Relaxed crystal structures

CaIn2Se3 (P-3m1), relaxed in r2SCAN+rVV10:
{"group": "P-3m1", "cell": {"a": 4.18, "c": 10.073}, "sites": [["Ca", "1a", 0, 0, 0], ["In", "2d", "1/3", "2/3", 0.6587], ["Se", "2d", "1/3", "2/3", 0.1699], ["Se", "1b", 0, 0, 0.5]]}

CaIn3Se4 (Pm-3m), relaxed in r2SCAN+rVV10:
{"group": "Pm-3m", "cell": {"a": 5.86}, "sites": [["Ca", "1a", 0, 0, 0], ["In", "3c", 0, 0.5, 0.5], ["Se", "1b", 0.5, 0.5, 0.5], ["Se", "3d", 0.5, 0, 0]]}

In3SeS3 (R-3m), relaxed in r2SCAN+rVV10:
{"group": "R-3m", "cell": {"a": 8.125, "c": 17.614}, "sites": [["In", "6c", 0, 0, 0.0828], ["In", "3b", 0, 0, 0.5], ["In", "9e", 0.5, 0, 0], ["Se", "6c", 0, 0, 0.2396], ["S", "18h", 0.1869, 0.8131, 0.0784]]}

In5Se2S4 (R-3m), relaxed in r2SCAN+rVV10:
{"group": "R-3m", "cell": {"a": 3.895, "c": 59.129}, "sites": [["In", "3a", 0, 0, 0], ["In", "6c", 0, 0, 0.7269], ["In", "6c", 0, 0, 0.4509], ["S", "6c", 0, 0, 0.3696], ["S", "6c", 0, 0, 0.0864], ["Se", "6c", 0, 0, 0.807]]}

In3SeS3 (R3m), relaxed in r2SCAN+rVV10:
{"group": "R3m", "cell": {"a": 3.88, "c": 36.948}, "sites": [["In", "3a", 0, 0, 0], ["In", "3a", 0, 0, 0.4248], ["In", "3a", 0, 0, 0.5752], ["S", "3a", 0, 0, 0.7082], ["S", "3a", 0, 0, 0.2916], ["S", "3a", 0, 0, 0.8767], ["Se", "3a", 0, 0, 0.1281]]}

In3SeS3 (R3m), relaxed in PBEsol:
{"group": "R3m", "cell": {"a": 3.868, "c": 37.002}, "sites": [["In", "3a", 0, 0, 0], ["In", "3a", 0, 0, 0.4242], ["In", "3a", 0, 0, 0.5758], ["S", "3a", 0, 0, 0.7081], ["S", "3a", 0, 0, 0.2917], ["S", "3a", 0, 0, 0.8771], ["Se", "3a", 0, 0, 0.1278]]}

In4SeS4 (C2/m), relaxed in r2SCAN+rVV10:
{"group": "C2/m", "cell": {"a": 12.979, "b": 3.842, "c": 9.518, "beta": 119.1}, "sites": [["In", "4i", 0.2041, 0, 0.8149], ["In", "4i", 0.3975, 0, 0.6145], ["S", "4i", 0.2033, 0, 0.3022], ["S", "4i", 0.3912, 0, 0.1023], ["Se", "2c", 0, 0, 0.5]]}

In4Se2S3 (C2/m), relaxed in r2SCAN+rVV10:
{"group": "C2/m", "cell": {"a": 12.832, "b": 3.869, "c": 9.46, "beta": 117.65}, "sites": [["In", "4i", 0.196, 0, 0.8067], ["In", "4i", 0.3958, 0, 0.6026], ["S", "4i", 0.2084, 0, 0.3094], ["Se", "4i", 0.4034, 0, 0.0963], ["S", "2c", 0, 0, 0.5]]}

In7Se2S7 (C2/m), relaxed in r2SCAN+rVV10:
{"group": "C2/m", "cell": {"a": 12.782, "b": 3.85, "c": 16.521, "beta": 116.31}, "sites": [["In", "2a", 0, 0, 0], ["In", "4i", 0.338, 0, 0.1126], ["In", "4i", -0.0125, 0, 0.3295], ["In", "4i", 0.3237, 0, 0.4381], ["S", "4i", 0.6716, 0, 0.0538], ["Se", "4i", 0.0045, 0, 0.1713], ["S", "4i", 0.3362, 0, 0.2803], ["S", "4i", 0.6645, 0, 0.3939], ["S", "2c", 0, 0, 0.5]]}

In7Se2S7 (P3m1), relaxed in r2SCAN+rVV10:
{"group": "P3m1", "cell": {"a": 3.894, "c": 29.857}, "sites": [["S", "1a", 0, 0, 0], ["In", "1b", "1/3", "2/3", 0.0394], ["S", "1c", "2/3", "1/3", 0.1005], ["In", "1a", 0, 0, 0.1521], ["S", "1b", "1/3", "2/3", 0.203], ["In", "1c", "2/3", "1/3", 0.2654], ["S", "1a", 0, 0, 0.3038], ["S", "1b", "1/3", "2/3", 0.4019], ["In", "1c", "2/3", "1/3", 0.4422], ["S", "1a", 0, 0, 0.4957], ["In", "1a", 0, 0, 0.5759], ["S", "1b", "1/3", "2/3", 0.6132], ["Se", "1c", "2/3", "1/3", 0.7153], ["In", "1a", 0, 0, 0.7604], ["In", "1a", 0, 0, 0.8535], ["Se", "1c", "2/3", "1/3", 0.898]]}

In7Se2S7 (P-3m1), relaxed in r2SCAN+rVV10:
{"group": "P-3m1", "cell": {"a": 3.91, "c": 62.128}, "sites": [["In", "2c", 0, 0, 0.0225], ["S", "2d", "1/3", "2/3", 0.0409], ["S", "2d", "2/3", "1/3", 0.0881], ["In", "2c", 0, 0, 0.1071], ["S", "2d", "1/3", "2/3", 0.133], ["In", "2d", "1/3", "2/3", 0.1714], ["S", "2d", "2/3", "1/3", 0.1894], ["Se", "2c", 0, 0, 0.2385], ["In", "2d", "1/3", "2/3", 0.2599], ["In", "2d", "1/3", "2/3", 0.3046], ["Se", "2c", 0, 0, 0.326], ["S", "2d", "2/3", "1/3", 0.3752], ["In", "2d", "1/3", "2/3", 0.3931], ["S", "2d", "1/3", "2/3", 0.4315], ["In", "2c", 0, 0, 0.4575], ["S", "2d", "2/3", "1/3", 0.4764]]}
